Relaxed surfaces of Ni3Al (Pm-3m)

Miller indices refer to the conventional cell with roughly a = 3.5 Å. A slab's termination, or an adsorbate's site, needn't be the most stable one. Unless it was free, the lattice is the bulk crystal's, which may come from another functional.

A (111) slab (4 Al and 12 Ni atoms, net moment 3.3 μB), relaxed in RPBE:
16
Lattice="5.0884 0 0 2.5442 4.4067 0 0 0 20.212" pbc="T T F"
Ni 1.272 0.735 7.05
Ni 3.816 0.735 7.05
Ni 2.544 2.937 7.05
Al 5.088 2.938 6.956
Al 2.544 1.469 9.09
Ni 5.088 1.478 9.069
Ni 3.824 3.668 9.069
Ni 6.352 3.668 9.069
Al 0 0 11.122
Ni 3.824 2.208 11.143
Ni 6.352 2.208 11.143
Ni 5.088 4.397 11.143
Ni 1.272 0.734 13.162
Ni 3.817 0.734 13.162
Ni 2.544 2.938 13.162
Al 5.088 2.938 13.256

A (111) slab with H2O added as an adsorbate (4 Al, 2 H, 12 Ni and 1 O atoms, net moment 2.8 μB), relaxed in RPBE with the first 8 atoms held:
19
Lattice="5.0884 0 0 2.5442 4.4067 0 0 0 20.212" pbc="T T F"
Al 5.088 2.938 5.706
Ni 1.272 0.735 5.8
Ni 3.816 0.735 5.8
Ni 2.544 2.937 5.8
Al 2.544 1.469 7.84
Ni 5.088 1.478 7.819
Ni 3.824 3.668 7.819
Ni 6.352 3.668 7.819
Al 0 0 9.856
Ni 3.834 2.213 9.899
Ni 6.344 2.212 9.894
Ni 5.087 4.387 9.896
Ni 1.264 0.732 11.895
Ni 3.821 0.727 11.892
Ni 2.538 2.946 11.891
Al 5.092 2.94 12.142
H 4.503 1.914 14.589
O 4.798 2.845 14.558
H 3.961 3.35 14.566

A (111) slab with NH3 added as an adsorbate (4 Al, 3 H, 1 N and 12 Ni atoms, net moment 2.3 μB), relaxed in RPBE with the first 8 atoms held:
20
Lattice="5.0884 0 0 2.5442 4.4067 0 0 0 20.212" pbc="T T F"
Al 5.088 2.938 5.706
Ni 1.272 0.735 5.8
Ni 3.816 0.735 5.8
Ni 2.544 2.937 5.8
Al 2.544 1.469 7.84
Ni 5.088 1.478 7.819
Ni 3.824 3.668 7.819
Ni 6.352 3.668 7.819
Ni 2.56 0.003 9.9
Al 5.074 0.009 9.888
Ni 3.821 2.188 9.9
Ni 6.353 2.208 9.869
Ni 1.24 0.757 11.882
Ni 2.508 2.957 11.883
Al 5.053 2.958 11.913
Ni 3.765 0.762 12.086
N 3.915 0.707 14.207
H 4.899 0.704 14.488
H 3.468 1.546 14.586
H 6.006 4.29 14.609

A (111) slab with NH3 added as an adsorbate (4 Al, 3 H, 1 N and 12 Ni atoms, net moment 2.9 μB), relaxed in RPBE with the first 8 atoms held:
20
Lattice="5.0884 0 0 2.5442 4.4067 0 0 0 20.212" pbc="T T F"
Al 5.088 2.938 5.706
Ni 1.272 0.735 5.8
Ni 3.816 0.735 5.8
Ni 2.544 2.937 5.8
Al 2.544 1.469 7.84
Ni 5.088 1.478 7.819
Ni 3.824 3.668 7.819
Ni 6.352 3.668 7.819
Al 5.088 0 9.847
Ni 3.836 2.216 9.898
Ni 6.339 2.215 9.897
Ni 5.088 4.383 9.898
Ni 1.258 0.73 11.885
Ni 3.825 0.73 11.886
Ni 2.541 2.952 11.885
Al 5.086 2.939 12.198
N 5.078 2.944 14.413
H 5.076 1.981 14.766
H 4.242 3.426 14.756
H 5.911 3.427 14.766
